Relaxed surfaces of SbPd5 (Cmmm)

Miller indices refer to the conventional cell with roughly a = 4.1 Å, b = 11.4 Å, c = 4.1 Å. A slab's termination, or an adsorbate's site, needn't be the most stable one. Unless it was free, the lattice is the bulk crystal's, which may come from another functional.

A (131) slab (20 Pd and 4 Sb atoms), relaxed in RPBE:
24
Lattice="5.8575 0 0 1.3689 7.2774 0 0 0 21.3053" pbc="T T F"
Pd 2.97 3.115 7.141
Pd 5.915 3.1 7.147
Pd 1.483 5.551 7.115
Pd 1.543 0.694 7.23
Pd 4.453 0.679 7.23
Sb 4.399 5.598 7.212
Sb 1.515 3.806 9.398
Pd 4.449 3.802 9.391
Pd 2.939 6.21 9.485
Pd 5.883 6.213 9.47
Pd 3.001 1.406 9.578
Pd 5.943 1.403 9.563
Pd 2.984 4.313 11.728
Pd 5.899 4.316 11.742
Pd 1.471 6.783 11.835
Pd 4.415 6.786 11.82
Pd 1.536 1.916 11.914
Sb 4.47 1.912 11.907
Sb 1.586 0.12 14.094
Pd 1.531 5.04 14.076
Pd 4.442 5.025 14.075
Pd 4.502 0.168 14.19
Pd 3.015 2.604 14.165
Pd 5.927 2.619 14.159

A (131) slab with H added as an adsorbate (1 H, 40 Pd and 8 Sb atoms), relaxed in RPBE with the first 24 atoms held:
49
Lattice="-4.4886 7.2774 0 -7.2264 -7.2774 0 0 0 21.3053" pbc="T T F"
Pd -7.169 -4.177 5.897
Pd -4.256 -4.162 5.891
Pd -5.744 -1.726 5.865
Pd -5.8 3.1 5.897
Pd -2.887 3.115 5.891
Pd -4.375 5.551 5.865
Sb -8.685 -1.679 5.962
Sb -2.828 -1.679 5.962
Pd -10.172 0.694 5.98
Pd -7.262 0.679 5.98
Pd -4.314 0.694 5.98
Pd -1.404 0.679 5.98
Pd -8.635 -3.475 8.141
Sb -5.711 -3.471 8.148
Pd -7.266 3.802 8.141
Sb -4.342 3.806 8.148
Pd -10.145 -1.067 8.235
Pd -7.201 -1.064 8.22
Pd -4.287 -1.067 8.235
Pd -1.343 -1.064 8.22
Pd -7.141 -5.875 8.313
Pd -8.714 1.406 8.328
Pd -5.772 1.403 8.313
Pd -2.857 1.406 8.328
Pd -4.242 -2.954 10.475
Pd -7.18 -2.926 10.491
Pd -5.811 4.333 10.486
Pd -2.868 4.345 10.479
Pd -8.667 -0.468 10.586
Pd -5.751 -0.469 10.572
Pd -2.808 -0.478 10.561
Sb -1.387 1.941 10.636
Pd -4.39 6.799 10.571
Pd -5.717 -5.34 10.678
Sb -7.243 1.935 10.655
Pd -4.301 1.939 10.672
Pd -5.68 -2.194 12.821
Pd -2.781 -2.22 12.817
Sb -10.142 0.165 12.842
Sb -4.268 0.157 12.832
Pd -4.342 5.086 12.822
Pd -8.632 -2.187 12.868
Pd -7.191 0.218 12.938
Pd -1.361 0.216 12.914
Pd -8.699 2.632 12.911
Pd -5.779 2.663 12.904
Pd -2.849 2.653 12.947
Pd -7.15 -4.604 12.956
H -8.623 -3.817 13.747

A (131) slab with H added as an adsorbate (1 H, 40 Pd and 8 Sb atoms), relaxed in RPBE with the first 24 atoms held:
49
Lattice="-4.4886 7.2774 0 -7.2264 -7.2774 0 0 0 21.3053" pbc="T T F"
Pd -7.169 -4.177 5.897
Pd -4.256 -4.162 5.891
Pd -5.744 -1.726 5.865
Pd -5.8 3.1 5.897
Pd -2.887 3.115 5.891
Pd -4.375 5.551 5.865
Sb -8.685 -1.679 5.962
Sb -2.828 -1.679 5.962
Pd -10.172 0.694 5.98
Pd -7.262 0.679 5.98
Pd -4.314 0.694 5.98
Pd -1.404 0.679 5.98
Pd -8.635 -3.475 8.141
Sb -5.711 -3.471 8.148
Pd -7.266 3.802 8.141
Sb -4.342 3.806 8.148
Pd -10.145 -1.067 8.235
Pd -7.201 -1.064 8.22
Pd -4.287 -1.067 8.235
Pd -1.343 -1.064 8.22
Pd -7.141 -5.875 8.313
Pd -8.714 1.406 8.328
Pd -5.772 1.403 8.313
Pd -2.857 1.406 8.328
Pd -7.187 -2.926 10.496
Pd -4.239 -2.945 10.48
Pd -5.814 4.342 10.487
Pd -2.872 4.35 10.483
Pd -8.664 -0.453 10.576
Pd -5.746 -0.47 10.572
Pd -2.802 -0.467 10.574
Sb -1.392 1.953 10.647
Pd -4.398 6.814 10.586
Pd -5.712 -5.326 10.668
Sb -7.238 1.942 10.65
Pd -4.305 1.948 10.669
Pd -8.645 -2.18 12.836
Pd -5.701 -2.219 12.819
Pd -2.787 -2.219 12.823
Sb -10.135 0.159 12.834
Sb -4.273 0.15 12.831
Pd -4.34 5.075 12.814
Pd -7.175 0.207 12.936
Pd -8.695 2.621 12.909
Pd -5.778 2.664 12.904
Pd -7.173 -4.623 12.969
Pd -1.36 0.22 13.014
Pd -2.831 2.649 12.972
H -1.39 1.906 13.834

A (131) slab with H added as an adsorbate (1 H, 40 Pd and 8 Sb atoms), relaxed in RPBE with the first 24 atoms held:
49
Lattice="-4.4886 7.2774 0 -7.2264 -7.2774 0 0 0 21.3053" pbc="T T F"
Pd -7.169 -4.177 5.897
Pd -4.256 -4.162 5.891
Pd -5.744 -1.726 5.865
Pd -5.8 3.1 5.897
Pd -2.887 3.115 5.891
Pd -4.375 5.551 5.865
Sb -8.685 -1.679 5.962
Sb -2.828 -1.679 5.962
Pd -10.172 0.694 5.98
Pd -7.262 0.679 5.98
Pd -4.314 0.694 5.98
Pd -1.404 0.679 5.98
Pd -8.635 -3.475 8.141
Sb -5.711 -3.471 8.148
Pd -7.266 3.802 8.141
Sb -4.342 3.806 8.148
Pd -10.145 -1.067 8.235
Pd -7.201 -1.064 8.22
Pd -4.287 -1.067 8.235
Pd -1.343 -1.064 8.22
Pd -7.141 -5.875 8.313
Pd -8.714 1.406 8.328
Pd -5.772 1.403 8.313
Pd -2.857 1.406 8.328
Pd -4.237 -2.958 10.472
Pd -7.183 -2.938 10.489
Pd -5.814 4.339 10.49
Pd -2.869 4.331 10.481
Pd -8.67 -0.47 10.578
Pd -5.747 -0.486 10.577
Pd -2.811 -0.473 10.564
Sb -1.391 1.938 10.637
Pd -4.384 6.793 10.569
Pd -5.715 -5.344 10.675
Sb -7.241 1.926 10.653
Pd -4.33 1.937 10.657
Pd -5.676 -2.227 12.848
Pd -2.786 -2.213 12.813
Sb -10.137 0.156 12.841
Sb -4.267 0.159 12.834
Pd -4.318 5.068 12.815
Pd -8.649 -2.234 12.863
Pd -7.193 0.204 12.934
Pd -1.334 0.204 12.908
Pd -8.677 2.619 12.902
Pd -2.853 2.615 12.905
Pd -5.784 2.66 12.906
Pd -7.149 -4.648 12.978
H -7.165 -2.898 13.635

A (131) slab with S added as an adsorbate (40 Pd, 1 S and 8 Sb atoms), relaxed in RPBE with the first 24 atoms held:
49
Lattice="-4.4886 7.2774 0 -7.2264 -7.2774 0 0 0 21.3053" pbc="T T F"
Pd -7.169 -4.177 5.897
Pd -4.256 -4.162 5.891
Pd -5.744 -1.726 5.865
Pd -5.8 3.1 5.897
Pd -2.887 3.115 5.891
Pd -4.375 5.551 5.865
Sb -8.685 -1.679 5.962
Sb -2.828 -1.679 5.962
Pd -10.172 0.694 5.98
Pd -7.262 0.679 5.98
Pd -4.314 0.694 5.98
Pd -1.404 0.679 5.98
Pd -8.635 -3.475 8.141
Sb -5.711 -3.471 8.148
Pd -7.266 3.802 8.141
Sb -4.342 3.806 8.148
Pd -10.145 -1.067 8.235
Pd -7.201 -1.064 8.22
Pd -4.287 -1.067 8.235
Pd -1.343 -1.064 8.22
Pd -7.141 -5.875 8.313
Pd -8.714 1.406 8.328
Pd -5.772 1.403 8.313
Pd -2.857 1.406 8.328
Pd -7.167 -2.934 10.486
Pd -4.226 -2.926 10.501
Pd -8.67 -0.484 10.545
Pd -2.879 4.321 10.467
Pd -5.817 4.35 10.507
Pd -5.754 -0.477 10.565
Pd -2.803 -0.458 10.596
Sb -7.245 1.946 10.619
Sb -1.367 1.941 10.65
Pd -4.376 6.804 10.567
Pd -5.646 -5.342 10.691
Pd -4.356 1.935 10.678
Pd -8.631 -2.19 12.808
Pd -5.738 -2.143 12.833
Sb -10.125 0.165 12.839
Sb -4.301 0.197 12.846
Pd -4.279 5.089 12.824
Pd -7.158 -4.573 12.895
Pd -2.762 -2.097 12.915
Pd -1.285 0.247 12.938
Pd -7.241 0.279 12.888
Pd -2.806 2.64 12.889
Pd -8.772 2.692 13
Pd -5.706 2.679 12.992
S -7.232 3.508 14.506

A (131) slab with S added as an adsorbate (40 Pd, 1 S and 8 Sb atoms), relaxed in RPBE with the first 24 atoms held:
49
Lattice="-4.4886 7.2774 0 -7.2264 -7.2774 0 0 0 21.3053" pbc="T T F"
Pd -7.169 -4.177 5.897
Pd -4.256 -4.162 5.891
Pd -5.744 -1.726 5.865
Pd -5.8 3.1 5.897
Pd -2.887 3.115 5.891
Pd -4.375 5.551 5.865
Sb -8.685 -1.679 5.962
Sb -2.828 -1.679 5.962
Pd -10.172 0.694 5.98
Pd -7.262 0.679 5.98
Pd -4.314 0.694 5.98
Pd -1.404 0.679 5.98
Pd -8.635 -3.475 8.141
Sb -5.711 -3.471 8.148
Pd -7.266 3.802 8.141
Sb -4.342 3.806 8.148
Pd -10.145 -1.067 8.235
Pd -7.201 -1.064 8.22
Pd -4.287 -1.067 8.235
Pd -1.343 -1.064 8.22
Pd -7.141 -5.875 8.313
Pd -8.714 1.406 8.328
Pd -5.772 1.403 8.313
Pd -2.857 1.406 8.328
Pd -4.24 -2.971 10.477
Pd -7.173 -2.95 10.481
Pd -5.803 4.322 10.482
Pd -2.866 4.341 10.489
Pd -8.653 -0.484 10.588
Pd -5.726 -0.509 10.581
Pd -2.8 -0.486 10.553
Sb -1.389 1.944 10.628
Pd -4.379 6.776 10.569
Pd -5.732 -5.373 10.692
Sb -7.216 1.905 10.651
Pd -4.312 1.929 10.653
Pd -2.737 -2.232 12.794
Sb -4.224 0.162 12.825
Pd -4.32 5.055 12.814
Pd -8.645 -2.247 12.901
Pd -5.605 -2.236 12.89
Sb -10.105 0.116 12.851
Pd -1.322 0.203 12.889
Pd -8.62 2.591 12.88
Pd -5.746 2.637 12.915
Pd -2.838 2.614 12.901
Pd -7.068 -4.71 13.049
Pd -7.155 0.187 12.957
S -7.111 -2.891 14.476
